Relaxed surfaces of ZnSn3O6 (Ia-3)

Miller indices refer to the conventional cell with roughly a = 10.1 Å. A slab's termination, or an adsorbate's site, needn't be the most stable one. Unless it was free, the lattice is the bulk crystal's, which may come from another functional.

A (321) slab (96 O, 48 Sn and 16 Zn atoms), relaxed in r2SCAN with the first 63 atoms held:
160
Lattice="8.7986 0 0 -2.9329 21.9477 0 0 0 25.0562" pbc="T T F"
O 3.871 10.32 10.498
Sn 1.65 10.435 10.619
Zn 4.399 4.703 10.704
O -0.451 10.05 10.659
Zn -1.466 15.677 10.704
O 5.166 15.99 10.657
O -2.482 21.304 10.749
O 0.7 15.364 10.752
Sn 4.216 20.918 10.789
O 1.995 21.034 10.91
O 6.565 4.9 10.951
Sn 7.148 2.793 11.128
O 3.777 13.623 11.1
O 4.928 2.63 11.168
O 6.317 8.199 11.239
O 5.022 18.912 11.323
O 1.995 8.473 11.392
O 0.451 2.634 11.482
Sn 4.216 8.427 11.553
Sn 1.65 13.668 11.638
Sn -1.65 19.401 11.553
O 6.565 11.873 11.767
O -0.844 17.442 11.839
Sn 7.516 6.516 11.977
Zn 1.466 0.784 12.062
Zn 4.399 11.758 12.062
Sn 1.283 16.999 12.147
O 0.844 6.073 12.285
O 2.233 11.642 12.356
Sn 7.148 9.847 12.486
Sn 1.65 4.115 12.571
Sn 4.583 15.089 12.571
O -0.451 20.881 12.642
O -1.995 15.042 12.731
O 3.777 4.603 12.8
O 2.482 15.316 12.885
O 5.022 9.892 13.024
Sn 1.65 20.723 12.996
O 3.871 20.885 12.956
O 6.804 2.481 13.214
O 2.233 18.615 13.172
Sn 4.583 2.597 13.335
O 2.482 2.211 13.375
Zn 1.466 7.838 13.42
O -0.7 8.151 13.372
Zn 4.399 18.812 13.42
O 3.632 7.526 13.467
Sn -1.65 13.08 13.505
O 0.451 13.465 13.465
O 4.928 13.196 13.625
O -2.233 19.01 13.667
O 6.71 5.784 13.815
Sn -1.65 16.902 13.843
O 4.928 16.739 13.883
O 0.451 0.361 13.955
O -0.844 11.074 14.039
O 4.928 0.635 14.108
O 0.451 16.744 14.197
Sn 7.148 0.588 14.268
Sn 1.283 11.562 14.268
Sn 4.583 5.83 14.353
O 0.7 4.035 14.483
O 2.089 9.604 14.554
Sn -1.107 14.162 6.774
Sn 1.977 8.843 7.049
Sn 4.581 19.804 7.31
O 6.094 15.112 7.587
O 3.991 9.119 7.748
O 2.565 6.913 7.767
O 0.897 14.625 7.806
Sn -1.127 18.212 7.876
O -0.682 12.432 7.966
O 1.2 18.097 7.998
O 4.493 12.776 8.132
O 5.671 21.383 8.142
O 5.711 1.31 8.253
Sn 7.063 5.214 8.312
Sn 4.456 7.034 8.349
O 6.376 7.422 8.26
Zn 1.242 12.822 8.324
Zn 7.62 1.223 8.416
O 1.057 1.671 8.37
O 5.479 18.239 8.436
O 0.61 21.462 8.438
Sn 4.316 10.898 8.601
O 4.957 5.111 8.744
O 2.247 11.259 8.748
O 3.356 15.936 8.8
O 1.178 8.824 8.944
Sn 1.271 16.279 8.852
O 0.79 5.196 9.005
Sn 4.921 14.496 9.032
Zn 1.402 19.729 9.025
Sn -1.301 21.717 9.038
O 6.248 10.52 9.104
O -0.756 16.64 9.101
O 7.808 3.125 9.247
O 3.498 19.787 9.196
Zn 7.331 8.716 9.394
Sn 1.099 3.294 9.483
Sn 4.554 0.878 9.747
O -0.837 19.583 9.685
Sn 1.475 6.963 9.765
Sn -1.397 12.039 9.795
Sn 4.175 17.623 9.79
O 6.601 13.87 10.068
O -0.475 7.149 10.238
O 3.691 6.908 10.29
O 0.597 12.45 10.442
O 2.645 0.973 10.457
O 2.248 17.622 10.515
O 6.952 0.887 10.569
O 2.511 4.035 10.71
Sn -1.297 20.615 14.735
O 2.567 13.011 14.829
Zn 1.524 14.772 14.792
Zn 7.322 3.993 14.874
Sn 4.169 9.284 14.893
O 0.696 19.933 14.882
O 5.225 3.851 15.006
Sn 1.311 2.037 15.136
Sn 7.537 7.299 15.255
Sn 1.635 18.163 15.268
O 0.857 7.153 15.363
O 5.454 7.555 15.398
O 3.706 18.658 15.509
O 5.187 10.933 15.558
O 6.898 13.003 15.589
O 8.076 2.138 15.705
Sn 4.383 12.817 15.701
O 2.221 0.27 15.796
O -1.907 16.339 15.761
Zn 7.19 10.873 15.882
O 2.573 16.329 15.946
O 3.428 5.651 15.985
Sn 4.62 16.627 15.962
O 4.158 21.585 16.02
Zn 3.99 0.846 16.051
O 2.847 2.708 16.237
O 7.666 5.516 16.229
O -1.006 9.05 16.213
O 0.684 11.315 16.245
O 4.916 14.682 16.302
O -2.171 19.719 16.327
Sn 0.986 5.323 16.435
O 0.635 14.516 16.583
O 3.443 8.89 16.747
Sn 1.117 9.125 16.82
Zn 3.976 7.166 16.912
Zn -1.475 17.983 16.922
O 5.346 1.709 17
Sn -1.688 14.516 17.03
O 0.474 17.749 16.952
Sn 4.437 3.695 17.085
Sn 4.679 19.709 17.217
O 3.407 12.5 17.398
Sn 7.257 1.158 17.494
O 5.386 17.635 17.494
Sn 1.454 12.602 17.787
Sn 1.444 16.053 17.782

A (321) slab (96 O, 48 Sn and 16 Zn atoms), relaxed in r2SCAN with the first 62 atoms held:
160
Lattice="8.7986 0 0 -2.9329 21.9477 0 0 0 25.1413" pbc="T T F"
Sn 7.516 4.165 10.619
O 5.415 3.779 10.659
Zn 4.399 9.406 10.704
O 2.233 9.719 10.657
O 3.384 15.033 10.749
Zn -1.466 20.38 10.704
O 6.565 9.093 10.752
Sn 1.283 14.648 10.789
O -0.938 14.763 10.91
O 0.7 20.577 10.951
O 0.844 7.352 11.1
Sn 1.283 18.469 11.128
O 3.384 1.929 11.239
O -0.938 18.307 11.168
O 2.089 12.641 11.323
O 7.86 2.203 11.392
O 3.384 18.311 11.482
Sn 1.283 2.156 11.553
Sn 7.516 7.397 11.638
Sn 4.216 13.13 11.553
O 3.632 5.602 11.767
O 5.022 11.172 11.839
Sn 4.583 0.245 11.977
Zn 1.466 5.487 12.062
Sn 7.148 10.728 12.147
Zn 4.399 16.461 12.062
O 3.777 21.75 12.285
O -0.7 5.371 12.356
Sn 4.216 3.576 12.486
Sn 1.65 8.818 12.571
O 5.415 14.61 12.642
Sn 4.583 19.792 12.571
O 3.871 8.771 12.731
O -2.089 20.28 12.8
O -0.451 9.045 12.885
O 2.089 3.622 13.024
Sn -1.283 14.452 12.996
O 0.938 14.615 12.956
O -0.7 12.344 13.172
O 0.938 18.158 13.214
Sn -1.283 18.274 13.335
Zn 7.332 1.568 13.42
O 5.166 1.88 13.372
Zn 1.466 12.542 13.42
O 5.415 17.888 13.375
O 0.7 1.255 13.467
Sn 4.216 6.809 13.505
O 6.317 7.195 13.465
O 1.995 6.925 13.625
O 3.632 12.739 13.667
Sn 4.216 10.631 13.843
O 0.844 21.461 13.815
O 1.995 10.468 13.883
O 5.022 4.803 14.039
O 3.384 16.038 13.955
O -0.938 16.312 14.108
O 6.317 10.473 14.197
Sn 7.148 5.291 14.268
Sn 1.283 16.265 14.268
Sn -1.283 21.507 14.353
O 3.632 19.712 14.483
O 7.955 3.333 14.554
Sn 7.83 2.499 7.024
O 2.894 8.471 7.397
O 4.142 13.991 7.559
O 8.548 0.598 7.712
O 1.036 2.827 7.837
O 6.842 8.382 7.827
Sn 4.77 8.173 7.879
O 5.351 6.211 7.996
O 6.751 11.931 7.988
O 3.513 1.253 8.213
Sn 4.672 12.173 8.216
O -0.267 17.281 8.209
Zn 7.381 6.49 8.272
Zn 1.577 17.189 8.337
Sn 1.615 0.809 8.364
O 0.777 6.596 8.37
O 3.544 16.996 8.366
Sn 1.3 20.96 8.397
O 2.848 11.54 8.495
O 6.641 15.213 8.532
O 6.734 2.167 8.749
Sn 1.267 4.633 8.655
O 7.953 4.611 8.664
O 0.441 9.832 8.669
O 3.986 20.574 8.698
O 5.071 10.098 8.849
O -0.819 20.846 8.771
Sn 7.203 10.111 8.864
Sn 4.655 15.339 8.916
O 3.205 4.498 8.976
Zn -1.306 13.51 8.991
Sn 1.758 8.246 9.059
O 0.674 13.451 9.232
Zn 4.769 2.241 9.293
O 2.005 18.898 9.301
Sn 4.124 18.728 9.482
Sn 7.394 0.389 9.579
Sn 1.319 11.498 9.69
Sn 4.556 5.661 9.815
O 3.849 7.639 9.77
Sn -1.276 16.633 9.751
O 5.263 13.232 9.895
O 5.385 0.473 10.114
O 5.466 16.878 10.222
O 0.769 0.638 10.276
O 6.56 6.155 10.382
O -0.725 11.329 10.442
O 1.025 16.568 10.457
O 0.923 4.068 10.633
O 5.419 19.756 10.715
Zn 7.374 8.569 14.769
Sn 4.541 14.397 14.753
Sn 1.322 2.964 14.907
Zn 1.498 19.655 14.886
O 6.661 13.841 14.997
O -0.739 19.489 15.011
O -0.426 6.718 15.231
Sn 4.233 17.753 15.157
O 6.798 0.812 15.276
Sn 4.678 0.876 15.264
Sn -1.29 11.942 15.277
O 2.662 1.097 15.462
O 3.911 7.091 15.473
O 0.787 12.413 15.495
Sn 1.676 6.552 15.748
O 2.15 17.764 15.69
O 3.884 10.099 15.783
O 5.193 16.034 15.79
Zn 4.592 4.456 16
O -0.377 10.121 15.958
Sn 1.681 10.33 15.988
O 1.059 15.31 16.01
Zn -1.7 15.94 15.959
O -2.394 21.565 16.045
O 2.763 4.822 16.238
O 1.931 21.062 16.229
O 5.073 2.585 16.294
O 6.497 5.012 16.254
O 3.661 13.521 16.35
O 5.365 18.787 16.412
O 1.762 8.397 16.529
O 6.381 8.465 16.482
Sn 7.155 2.612 16.563
Sn 4.128 20.968 16.561
O 6.302 11.568 16.942
Zn 4.346 11.769 16.923
O -0.75 17.224 16.966
Zn 1.297 1.039 17.061
Sn 4.303 8.344 17.058
Sn -1.533 19.229 17.091
Sn 1.695 13.442 17.223
O 0.685 5.653 17.361
Sn 7.532 6.364 17.499
O 2.42 11.403 17.504
Sn 1.225 16.841 17.483
Sn 7.267 9.869 17.778
O 1.464 2.44 18.166
Sn 2.136 4.308 18.309

A (310) slab (96 O, 48 Sn and 16 Zn atoms), relaxed in r2SCAN with the first 56 atoms held:
160
Lattice="10.1598 0 0 -5.0799 16.064 0 0 0 27.1312" pbc="T T F"
Sn 0 2.711 11.257
O 1.122 6.402 11.436
O 3.877 14.67 11.383
O 1.122 0.953 11.721
Sn 2.54 12.952 11.657
O -1.543 8.716 11.849
O 1.203 9.141 11.905
O 3.877 0.497 12.013
Zn 2.54 4.819 11.959
Zn 7.62 4.819 11.959
O 6.623 0.923 12.069
O 3.958 8.685 12.197
Sn -2.54 12.751 12.261
O 3.958 3.236 12.482
O 6.283 11.032 12.535
Sn 5.08 6.927 12.662
O 3.537 11.407 12.746
O 8.616 3.051 12.779
Sn -4.762 15.261 12.762
Sn 0.318 15.261 12.762
Sn 0 7.531 12.863
O 1.203 3.425 12.99
O -1.122 11.222 13.043
Sn 2.54 1.707 13.264
O -1.122 5.772 13.327
O 1.543 13.535 13.455
O -1.203 13.961 13.511
O 6.283 5.316 13.62
Zn -2.54 9.638 13.566
Zn 2.54 9.638 13.566
O 3.537 5.742 13.676
O -3.958 13.505 13.804
Sn 7.62 1.506 13.867
O 6.202 8.055 14.088
O 3.877 15.852 14.142
Sn 5.08 11.746 14.268
O 1.543 0.162 14.352
Sn -0.318 4.016 14.369
Sn 4.762 4.016 14.369
O 1.543 7.87 14.385
Sn 0 12.35 14.469
O -1.203 8.244 14.596
O 1.122 16.041 14.649
Sn 7.62 6.526 14.87
O 1.122 10.591 14.934
O 3.537 2.29 15.062
O 6.283 2.716 15.118
O 3.877 10.135 15.226
Zn -2.54 14.458 15.172
Zn 2.54 14.458 15.172
O 6.623 10.561 15.282
O 9.038 2.26 15.41
Sn 2.54 6.325 15.474
O 1.203 4.607 15.748
O 3.958 12.874 15.695
Sn 0 0.501 15.875
Sn 5.259 4.394 6.36
Sn -2.517 14.087 7.419
O 8.434 2.025 7.548
O 3.981 3.439 7.523
O 1.864 10.029 7.535
O 1.263 1.868 7.665
Sn 0.286 8.81 7.668
O 6.739 4.327 7.833
Zn 1.795 11.746 7.854
Sn 4.675 0.822 7.971
O 1.231 4.942 8.048
Sn 5.051 9.331 8.042
O -1.232 12.496 7.997
Sn 9.851 0.821 8.263
Zn 7.116 6.057 8.321
O 1.535 13.452 8.263
Sn 2.273 3.3 8.52
O 6.299 7.735 8.545
O -3.855 12.874 8.516
O 3.684 15.189 8.708
Zn -2.511 11.416 9.034
O -3.931 15.601 9.011
Sn 7.613 2.944 9.118
O 1.288 7.62 9.148
O -1.18 15.057 9.068
O -1.461 6.762 9.203
O 6.22 1.255 9.397
O -1.077 9.698 9.415
Sn -0.032 13.377 9.442
O 3.567 1.779 9.592
Sn 0.295 5.775 9.567
O 3.77 9.274 9.712
Sn 5.081 13.99 9.657
O 6.348 10.053 9.794
O 8.999 1.527 10.098
Sn -2.595 8.232 10.126
Zn 2.459 15.888 10.18
Zn 2.562 0.04 10.313
O -1.073 4.254 10.255
O 4.1 12.261 10.308
O 1.629 3.706 10.428
O 1.1 11.825 10.638
O -1.473 12.245 10.628
O 6.476 3.592 10.731
Sn 2.6 7.883 10.681
O 1.053 14.485 10.928
Sn 5.111 2.106 11.054
O 3.773 6.266 11.094
Sn 4.744 10.46 11.146
Sn -0.288 10.43 11.192
O -3.58 14.235 11.275
O 6.693 6.824 11.385
O -1.605 12.519 15.715
O -1.508 5.033 15.843
Sn 5.402 8.859 15.939
O 1.317 12.99 15.996
Sn 5.04 1.134 16.071
Sn 0.284 8.847 16.082
O 4.032 4.802 16.195
O -1.363 15.708 16.341
O 3.986 7.473 16.429
Sn 2.475 11.356 16.428
O 6.547 7.028 16.49
O 0.964 7.013 16.808
O -3.936 14.999 16.776
O 3.595 15.407 16.831
Zn 7.607 3.14 16.861
Zn 2.618 3.352 16.925
O 1.192 1.64 17.003
Sn -2.437 11.159 17.034
O -1.453 9.295 17.101
O 1.32 10.023 17.445
O 6.516 1.483 17.479
Sn 0.002 5.283 17.48
Sn 4.849 13.593 17.469
O 3.918 1.965 17.71
Sn 5.106 5.941 17.689
O 6.086 9.526 17.744
O -3.883 12.288 17.743
O 3.618 11.787 18.042
Sn 2.589 0.15 18.057
O -1.127 3.668 18.12
O 6.22 4.237 18.093
Zn 7.626 7.925 18.08
O 1.418 4.075 18.399
Sn -0.189 13.629 18.405
O -1.107 11.686 18.458
O -1.238 6.417 18.576
Sn 0.367 2.36 18.821
O 3.51 5.941 18.825
Sn 2.686 15.856 18.865
Sn 5.447 2.435 19.102
O 6.326 6.82 19.114
O -1.778 14.724 19.079
Zn 3.308 7.659 19.242
O 4.054 14.139 19.228
O 9.024 1.242 19.328
Sn 0.313 10.374 19.418
Sn 4.996 10.523 19.369
O 1.804 1.203 19.549
O 3.346 9.376 19.564
Zn 2.74 12.829 19.561
Sn 7.595 5.254 19.725
O 1.063 12.24 19.872

A (100) slab (48 O, 24 Sn and 8 Zn atoms), relaxed in r2SCAN with the first 32 atoms held:
80
Lattice="10.1598 0 0 0 10.1598 0 0 0 24.4398" pbc="T T F"
O 1.203 1.122 10.677
O 8.957 3.958 10.677
O 3.877 6.202 10.677
O 6.283 9.038 10.677
O 3.958 1.543 11.017
O 6.202 3.537 11.017
O 1.122 6.623 11.017
O 9.038 8.616 11.017
O 8.616 1.203 11.098
O 1.543 3.877 11.098
O 6.623 6.283 11.098
O 3.537 8.957 11.098
Sn 0 2.54 11.902
Sn 5.08 7.62 11.902
Sn 2.54 0.318 12.22
Sn 7.62 4.762 12.22
Sn 2.54 5.398 12.22
Sn 7.62 9.842 12.22
Sn 5.08 2.54 12.538
Sn 0 7.62 12.538
O 6.623 1.203 13.342
O 3.537 3.877 13.342
O 8.616 6.283 13.342
O 1.543 8.957 13.342
O 1.122 1.543 13.423
O 9.038 3.537 13.423
O 3.958 6.623 13.423
O 6.202 8.616 13.423
O 3.877 1.122 13.763
O 6.283 3.958 13.763
O 1.203 6.202 13.763
O 8.957 9.038 13.763
Sn 7.597 0.338 7.269
Sn 7.643 5.417 7.269
Sn 4.858 2.539 7.463
Sn 0.221 7.619 7.463
O 3.443 1.286 8.388
O 8.963 1.388 8.447
O 1.637 6.366 8.388
O 6.276 6.468 8.447
O 6.837 3.916 8.466
O 8.403 8.996 8.466
O 0.79 3.466 8.583
O 4.29 8.546 8.583
O 6.153 1.127 8.718
O 9.087 6.207 8.718
O 4.065 3.851 8.907
O 1.015 8.93 8.907
Zn 2.339 2.625 9.236
Zn 2.741 7.705 9.236
Sn 4.596 0.042 9.525
Zn 7.829 2.607 9.507
Sn 0.484 5.122 9.525
Zn 7.411 7.687 9.507
Sn 5.44 5.055 9.628
Sn 9.8 10.135 9.628
Sn 0.36 0.025 14.812
Sn 4.72 5.105 14.812
Zn 2.749 2.473 14.933
Sn 9.676 5.038 14.915
Zn 2.331 7.552 14.933
Sn 5.564 10.118 14.915
Zn 7.419 2.455 15.204
Zn 7.821 7.535 15.204
O 9.144 1.229 15.533
O 6.095 6.309 15.533
O 1.073 3.953 15.722
O 4.007 9.033 15.722
O 5.87 1.613 15.857
O 9.369 6.693 15.857
O 1.757 1.164 15.973
O 3.884 3.692 15.993
O 3.323 6.244 15.973
O 1.196 8.772 15.993
O 8.523 3.794 16.052
O 6.716 8.874 16.052
Sn 9.938 2.541 16.977
Sn 5.301 7.621 16.977
Sn 2.517 4.742 17.171
Sn 2.563 9.822 17.171

A (210) slab (120 O, 60 Sn and 20 Zn atoms), relaxed in r2SCAN with the first 76 atoms held:
200
Lattice="10.1598 0 0 0 22.718 0 0 0 25.7077" pbc="T T F"
Sn 4.762 2.272 10.901
Sn 9.842 2.272 10.901
Zn 2.54 7.951 10.901
Zn 7.62 7.951 10.901
Sn 0.318 13.631 10.901
Sn 5.398 13.631 10.901
Zn 2.54 19.31 10.901
Zn 7.62 19.31 10.901
O 6.202 6.31 11.195
O 9.038 17.669 11.195
O 3.537 0.465 11.343
O 1.543 11.824 11.343
O 6.283 0.879 11.459
O 1.543 6.085 11.462
O 8.957 12.238 11.459
O 3.537 17.444 11.462
O 9.038 0.386 11.684
O 8.957 6.426 11.724
O 6.202 11.745 11.684
O 6.283 17.785 11.724
Sn 7.62 4.686 11.752
Sn 7.62 16.045 11.752
Sn 5.08 9.938 11.895
Sn 0 21.297 11.895
Sn 0 10.508 12.179
Sn 5.08 21.867 12.179
O 1.203 2.662 12.35
Sn 2.54 4.401 12.321
O 3.877 14.021 12.35
Sn 2.54 15.76 12.321
O 1.122 8.701 12.39
O 3.958 20.06 12.39
O 8.616 3.002 12.611
O 3.877 8.208 12.615
O 6.623 14.361 12.611
O 1.203 19.567 12.615
O 6.623 8.622 12.731
O 8.616 19.981 12.731
O 3.958 2.777 12.879
O 1.122 14.136 12.879
Zn 2.54 1.136 13.173
Zn 7.62 1.136 13.173
Sn 0.318 6.815 13.173
Sn 5.398 6.815 13.173
Zn 2.54 12.495 13.173
Zn 7.62 12.495 13.173
Sn 4.762 18.174 13.173
Sn 9.842 18.174 13.173
O 3.958 10.854 13.466
O 1.122 22.213 13.466
O 6.623 5.009 13.615
O 8.616 16.368 13.615
O 3.877 5.422 13.73
O 8.616 10.629 13.734
O 1.203 16.781 13.73
O 6.623 21.988 13.734
O 1.122 4.93 13.955
Sn 2.54 9.229 14.024
O 1.203 10.969 13.996
O 3.958 16.289 13.955
Sn 2.54 20.588 14.024
O 3.877 22.328 13.996
Sn 0 3.123 14.166
Sn 5.08 14.482 14.166
Sn 5.08 3.692 14.451
Sn 0 15.051 14.451
O 8.957 7.205 14.622
Sn 7.62 8.945 14.593
O 6.283 18.564 14.622
Sn 7.62 20.304 14.593
O 6.202 1.886 14.662
O 9.038 13.245 14.662
O 8.957 1.393 14.887
O 1.543 7.546 14.883
O 6.283 12.752 14.887
O 3.537 18.905 14.883
O 6.433 2.397 6.987
Sn 5.335 0.779 7.231
Sn 7.742 6.824 7.215
Zn 5.681 3.979 7.325
O 6.874 8.621 7.444
Sn 10.128 12.084 7.447
Sn 3.034 17.702 7.437
Sn 0.149 1.453 7.751
Sn 2.617 6.487 7.819
Sn 5.137 13.103 7.915
O 3.903 4.564 8.046
Sn 10.101 8.956 8.088
O 1.48 16.479 8.071
O 1.4 22.511 8.062
O 6.309 5.6 8.174
Sn 5.099 9.034 8.24
Sn 5.258 20.25 8.221
O 1.355 10.697 8.359
O 6.658 22.309 8.402
O 8.89 10.736 8.526
O 4.621 11.178 8.468
O 4.172 16.221 8.493
O 8.699 16.266 8.538
Sn 0.319 20.423 8.626
O 1.251 5.105 8.651
O 3.016 13.236 8.751
Zn 2.553 15.058 8.821
Zn 2.465 3.531 8.932
O 4.077 1.654 9.046
O 10.146 13.476 8.953
Zn 8.253 14.497 8.994
O 8.615 7.127 9.172
O 7.13 12.892 9.183
O 3.733 18.761 9.185
O 8.876 1.29 9.338
O 6.451 18.824 9.312
Sn 2.762 0.01 9.504
O 1.281 2.062 9.53
O 1.088 7.811 9.472
Sn 2.809 11.371 9.491
Sn 0.088 16.914 9.496
O 4.185 21.386 9.579
Sn 5.031 5.387 9.703
O 3.695 6.846 9.662
O 0.937 18.72 9.759
Sn 0.014 6.052 9.923
Sn 5.157 17.368 9.861
Sn 7.698 11.118 10.093
O 9.005 20.878 10.141
Sn 7.621 22.498 10.1
O 6.263 9.5 10.153
O 6.258 15.649 10.279
O 9.233 4.203 10.385
O 1.472 21.312 10.465
O 6.148 3.745 10.587
O 3.553 4.022 10.611
O 1.454 15.452 10.569
O 3.428 9.899 10.697
O 8.969 14.903 10.938
O 8.828 9.594 10.993
O 6.556 21.037 11.109
O 1.574 1.653 14.748
O 3.478 12.978 14.805
O 6.136 7.351 15.141
O 9.017 18.742 15.119
O 8.691 4.086 15.316
Sn 4.738 11.385 15.334
O 6.556 15.472 15.252
Sn 0.382 0.068 15.401
Zn 7.7 17.132 15.439
Sn 5.5 0.012 15.504
O 3.409 3.66 15.541
Zn 7.416 5.745 15.545
O 6.292 10.115 15.522
Zn 2.563 5.525 15.624
Sn 9.847 11.339 15.557
Zn 2.573 16.974 15.612
O 9.048 21.402 15.551
O 3.714 9.37 15.655
O 1.452 20.823 15.792
O 1.454 15.232 15.89
O 9.068 9.406 16.086
O 6.282 20.795 16.138
O 6.115 4.067 16.241
Sn 7.628 13.8 16.244
O 4.38 14.634 16.242
O 9.006 15.499 16.198
Sn 7.58 2.458 16.266
O 0.73 3.202 16.359
Sn 10.118 7.593 16.435
O 3.965 0.686 16.579
Sn 4.982 19.042 16.557
Sn 2.498 2.21 16.679
O 1.29 11.533 16.704
Sn 0.027 19.572 16.665
O 0.961 17.822 16.767
O 6.992 0.582 16.878
Sn 4.982 8.189 16.886
O 8.315 11.952 16.889
O 1.077 5.869 16.97
O 3.92 6.382 17.001
O 3.995 17.273 16.99
O 1.392 0.447 17.144
O 8.634 6.275 17.092
Sn 2.838 13.374 17.057
Sn 5.552 15.963 17.117
O 6.575 17.735 17.095
Sn 9.69 4.534 17.182
O 4.065 11.633 17.166
Zn 2.871 21.815 17.216
Zn 7.38 10.306 17.315
Zn 2.507 10.141 17.378
Zn 7.916 21.662 17.359
Sn 0.405 15.956 17.631
O 3.931 20.34 17.562
O 1.121 8.541 17.718
O 6.617 8.693 17.821
O 8.432 3.182 17.92
O 6.776 14.574 17.873
O 9.056 20.335 18.049
Sn 4.796 4.517 18.126
O 3.262 3.206 18.203
O 3.665 8.817 18.302
Sn 2.416 7.216 18.718
